Relaxed structures from a DFT study of CH adsorbed on Al/Sc-terminated Al3Sc(111) precovered with 13.8 Al per nm²

They can include metastable forms and reference structures, such as a clean host or a free molecule. Learned potentials proposed many of the starting structures, and made any amorphous part.

A slab (Al64CHSc16), relaxed in rev-vdW-DF2 with the first 32 atoms held:
82
Lattice="11.5808 0 0 -5.7904 10.0292 0 0 0 25" pbc="T T F"
Sc 0 0 6
Al 2.895 0 6
Sc 5.79 0 6
Al 8.686 0 6
Al -1.448 2.507 6
Al 1.448 2.507 6
Al 4.343 2.507 6
Al 7.238 2.507 6
Sc -2.895 5.015 6
Al 0 5.015 6
Sc 2.895 5.015 6
Al 5.79 5.015 6
Al -4.343 7.522 6
Al -1.448 7.522 6
Al 1.448 7.522 6
Al 4.343 7.522 6
Al 1.448 0.836 8.364
Al 4.343 0.836 8.364
Al 7.238 0.836 8.364
Al 10.133 0.836 8.364
Sc 0 3.343 8.364
Al 2.895 3.343 8.364
Sc 5.79 3.343 8.364
Al 8.686 3.343 8.364
Al -1.448 5.85 8.364
Al 1.448 5.85 8.364
Al 4.343 5.85 8.364
Al 7.238 5.85 8.364
Sc -2.895 8.358 8.364
Al 0 8.358 8.364
Sc 2.895 8.358 8.364
Al 5.79 8.358 8.364
Al -0.006 1.686 10.736
Sc 2.883 1.679 10.739
Sc 8.689 1.675 10.743
Al -1.449 4.18 10.736
Al 1.432 4.177 10.736
Al 4.348 4.17 10.725
Al 7.22 4.166 10.735
Al -2.893 6.708 10.735
Sc -0.002 6.682 10.743
Al 2.888 6.705 10.727
Sc 5.786 6.689 10.742
Al -4.332 9.194 10.725
Al 4.323 9.19 10.727
Al 5.786 1.672 10.781
Al -1.45 9.197 10.781
Al 1.436 9.2 10.773
Sc 2.891 5.024 13.024
Sc 8.666 5.026 13.045
Sc 5.781 10.028 13.024
Al 5.782 5.017 13.147
Al 7.232 7.528 13.147
Al 2.878 0.006 13.167
Sc 5.777 0.008 13.249
Al 8.687 0.005 13.181
Al -1.448 2.513 13.203
Al 1.43 2.517 13.195
Al 4.329 2.52 13.167
Al 7.231 2.512 13.186
Al -0.005 5.012 13.203
Al -1.455 7.525 13.187
Al 1.444 7.518 13.181
Al 4.336 7.526 13.158
Al 1.393 0.858 15.532
Al 4.092 0.981 15.524
Al 7.453 1.002 15.516
Al 2.849 3.379 15.532
Al 8.714 3.367 15.544
Al -1.454 5.814 15.544
Al 4.38 5.88 15.494
Al 7.196 5.875 15.506
Al -0.036 8.088 15.516
Al 5.784 8.31 15.494
Al 10.156 0.838 15.552
Al 5.833 3.463 15.563
Al 1.457 5.83 15.552
Al -2.978 8.261 15.563
Al 3.018 8.287 15.586
Al 0.021 3.331 15.768
C 5.778 0.007 15.973
H 5.786 0.004 17.084

A slab (Al64CHSc16), relaxed in rev-vdW-DF2 with the first 32 atoms held:
82
Lattice="11.5808 0 0 -5.7904 10.0292 0 0 0 25" pbc="T T F"
Sc 0 0 6
Al 2.895 0 6
Sc 5.79 0 6
Al 8.686 0 6
Al -1.448 2.507 6
Al 1.448 2.507 6
Al 4.343 2.507 6
Al 7.238 2.507 6
Sc -2.895 5.015 6
Al 0 5.015 6
Sc 2.895 5.015 6
Al 5.79 5.015 6
Al -4.343 7.522 6
Al -1.448 7.522 6
Al 1.448 7.522 6
Al 4.343 7.522 6
Al 1.448 0.836 8.364
Al 4.343 0.836 8.364
Al 7.238 0.836 8.364
Al 10.133 0.836 8.364
Sc 0 3.343 8.364
Al 2.895 3.343 8.364
Sc 5.79 3.343 8.364
Al 8.686 3.343 8.364
Al -1.448 5.85 8.364
Al 1.448 5.85 8.364
Al 4.343 5.85 8.364
Al 7.238 5.85 8.364
Sc -2.895 8.358 8.364
Al 0 8.358 8.364
Sc 2.895 8.358 8.364
Al 5.79 8.358 8.364
Al -0.007 1.691 10.727
Sc 2.891 1.674 10.742
Al 5.793 1.694 10.735
Sc 8.684 1.667 10.743
Al 1.427 4.176 10.728
Al 4.353 4.179 10.725
Sc 0.003 6.69 10.743
Al 2.889 6.701 10.736
Sc 5.778 6.693 10.74
Al -4.338 9.184 10.725
Al -1.466 9.181 10.735
Al 1.446 9.194 10.736
Al 4.327 9.191 10.736
Al -1.46 4.186 10.773
Al 7.235 4.182 10.781
Al -2.9 6.687 10.781
Sc -0.004 0.009 13.024
Sc 5.771 0.011 13.043
Sc 2.886 5.014 13.024
Al 2.887 0.002 13.147
Al 4.337 2.514 13.147
Al 1.441 2.511 13.159
Al 7.231 2.51 13.187
Al 10.13 2.503 13.182
Al 0.002 5.02 13.183
Al 5.773 5.02 13.169
Sc 8.673 5.022 13.249
Al -1.454 7.526 13.188
Al 1.448 7.528 13.202
Al 4.325 7.532 13.195
Al 7.224 7.534 13.169
Al 2.89 10.026 13.201
Al 7.23 0.801 15.542
Al 1.485 0.865 15.496
Al 4.302 0.86 15.505
Al 8.651 3.072 15.517
Al 2.889 3.296 15.496
Al 4.288 5.873 15.533
Al -1.23 6.017 15.518
Al 6.989 5.995 15.525
Al 0.027 8.382 15.542
Al 5.744 8.394 15.533
Al 10.142 0.813 15.553
Al 5.707 3.248 15.564
Al 0.124 3.271 15.586
Al 1.472 5.854 15.553
Al -2.854 8.478 15.565
Al 2.914 8.346 15.768
C 8.676 5.021 15.974
H 8.676 5.018 17.084

A slab (Al64CHSc16), relaxed in rev-vdW-DF2 with the first 32 atoms held:
82
Lattice="11.5808 0 0 -5.7904 10.0292 0 0 0 25" pbc="T T F"
Sc 0 0 6
Al 2.895 0 6
Sc 5.79 0 6
Al 8.686 0 6
Al -1.448 2.507 6
Al 1.448 2.507 6
Al 4.343 2.507 6
Al 7.238 2.507 6
Sc -2.895 5.015 6
Al 0 5.015 6
Sc 2.895 5.015 6
Al 5.79 5.015 6
Al -4.343 7.522 6
Al -1.448 7.522 6
Al 1.448 7.522 6
Al 4.343 7.522 6
Al 1.448 0.836 8.364
Al 4.343 0.836 8.364
Al 7.238 0.836 8.364
Al 10.133 0.836 8.364
Sc 0 3.343 8.364
Al 2.895 3.343 8.364
Sc 5.79 3.343 8.364
Al 8.686 3.343 8.364
Al -1.448 5.85 8.364
Al 1.448 5.85 8.364
Al 4.343 5.85 8.364
Al 7.238 5.85 8.364
Sc -2.895 8.358 8.364
Al 0 8.358 8.364
Sc 2.895 8.358 8.364
Al 5.79 8.358 8.364
Sc 8.681 1.686 10.742
Al -1.436 4.174 10.724
Al 1.432 4.172 10.745
Al 4.339 4.178 10.742
Al 7.216 4.17 10.727
Al -2.9 6.704 10.72
Al -4.348 9.2 10.738
Al -1.464 9.191 10.746
Al 1.449 9.198 10.736
Al 4.324 9.197 10.745
Al -0.005 1.688 10.756
Sc 2.888 1.677 10.756
Al 5.786 1.685 10.756
Sc -0.001 6.69 10.756
Al 2.892 6.72 10.752
Sc 5.782 6.689 10.751
Sc 2.886 5.031 13.049
Sc 8.671 5.019 12.998
Al 8.676 0.005 13.123
Sc -0.016 10.016 13.08
Sc 5.776 10.026 13.086
Al 2.885 0.005 13.192
Al 1.423 2.524 13.217
Al 4.341 2.518 13.199
Al 7.241 2.495 13.208
Al 10.11 2.503 13.203
Al -0.009 5.008 13.202
Al 5.783 5.002 13.199
Al -1.471 7.513 13.165
Al 1.458 7.541 13.209
Al 4.308 7.547 13.225
Al 7.239 7.514 13.157
Al 2.87 3.359 15.547
Al 8.669 3.401 15.505
Al -1.443 5.84 15.489
Al 7.211 5.816 15.508
Al -0.135 8.248 15.48
Al 5.88 8.248 15.508
Al 1.449 0.883 15.552
Al 4.308 0.865 15.569
Al 7.162 0.884 15.555
Al 10.181 0.911 15.573
Al 1.396 5.846 15.567
Al 4.387 5.843 15.562
Al 0.016 3.341 15.74
Al -2.897 8.314 15.675
Al 5.8 3.341 15.76
Al 2.908 8.132 15.771
C 2.885 9.991 16.485
H 8.67 0.013 17.589

A slab (Al64CHSc16), relaxed in rev-vdW-DF2 with the first 32 atoms held:
82
Lattice="11.5808 0 0 -5.7904 10.0292 0 0 0 25" pbc="T T F"
Sc 0 0 6
Al 2.895 0 6
Sc 5.79 0 6
Al 8.686 0 6
Al -1.448 2.507 6
Al 1.448 2.507 6
Al 4.343 2.507 6
Al 7.238 2.507 6
Sc -2.895 5.015 6
Al 0 5.015 6
Sc 2.895 5.015 6
Al 5.79 5.015 6
Al -4.343 7.522 6
Al -1.448 7.522 6
Al 1.448 7.522 6
Al 4.343 7.522 6
Al 1.448 0.836 8.364
Al 4.343 0.836 8.364
Al 7.238 0.836 8.364
Al 10.133 0.836 8.364
Sc 0 3.343 8.364
Al 2.895 3.343 8.364
Sc 5.79 3.343 8.364
Al 8.686 3.343 8.364
Al -1.448 5.85 8.364
Al 1.448 5.85 8.364
Al 4.343 5.85 8.364
Al 7.238 5.85 8.364
Sc -2.895 8.358 8.364
Al 0 8.358 8.364
Sc 2.895 8.358 8.364
Al 5.79 8.358 8.364
Al -0.002 1.683 10.749
Sc 2.891 1.668 10.728
Al 5.788 1.684 10.749
Al -1.449 4.181 10.743
Al 1.424 4.17 10.741
Al 4.348 4.176 10.737
Al 7.226 4.175 10.749
Al -2.898 6.703 10.746
Sc -0.006 6.69 10.736
Al 2.891 6.711 10.741
Sc 5.792 6.692 10.728
Al -4.346 9.195 10.74
Al -1.464 9.188 10.746
Al 1.445 9.194 10.743
Al 4.331 9.19 10.749
Sc 8.684 1.673 10.762
Sc 2.88 5.024 13.03
Sc 5.776 0.004 13.082
Sc 11.562 0.011 13.078
Al 4.322 2.513 13.149
Al -0.009 5.036 13.148
Al 5.775 5.03 13.149
Sc 8.675 5.025 13.082
Al 1.425 7.519 13.147
Al 2.885 -0.001 13.188
Al -1.443 2.531 13.202
Al 1.457 2.506 13.156
Al 7.205 2.526 13.206
Al -4.347 7.532 13.188
Al -1.446 7.521 13.208
Al 4.349 7.514 13.156
Al 2.877 10.014 13.201
Al 1.488 0.901 15.547
Al 7.119 0.858 15.539
Al 2.884 3.338 15.528
Al 8.607 3.436 15.539
Al 1.439 5.856 15.534
Al 4.342 5.863 15.528
Al 5.754 8.291 15.547
Al 10.196 0.801 15.569
Al 4.279 0.89 15.559
Al 0.134 3.391 15.594
Al -1.387 5.867 15.552
Al 7.16 5.878 15.559
Al 2.921 8.218 15.593
Al 0.016 8.297 15.552
Al 5.669 3.413 15.656
Al -2.86 8.337 15.709
C 8.666 1.683 16.495
H 8.654 1.69 17.596
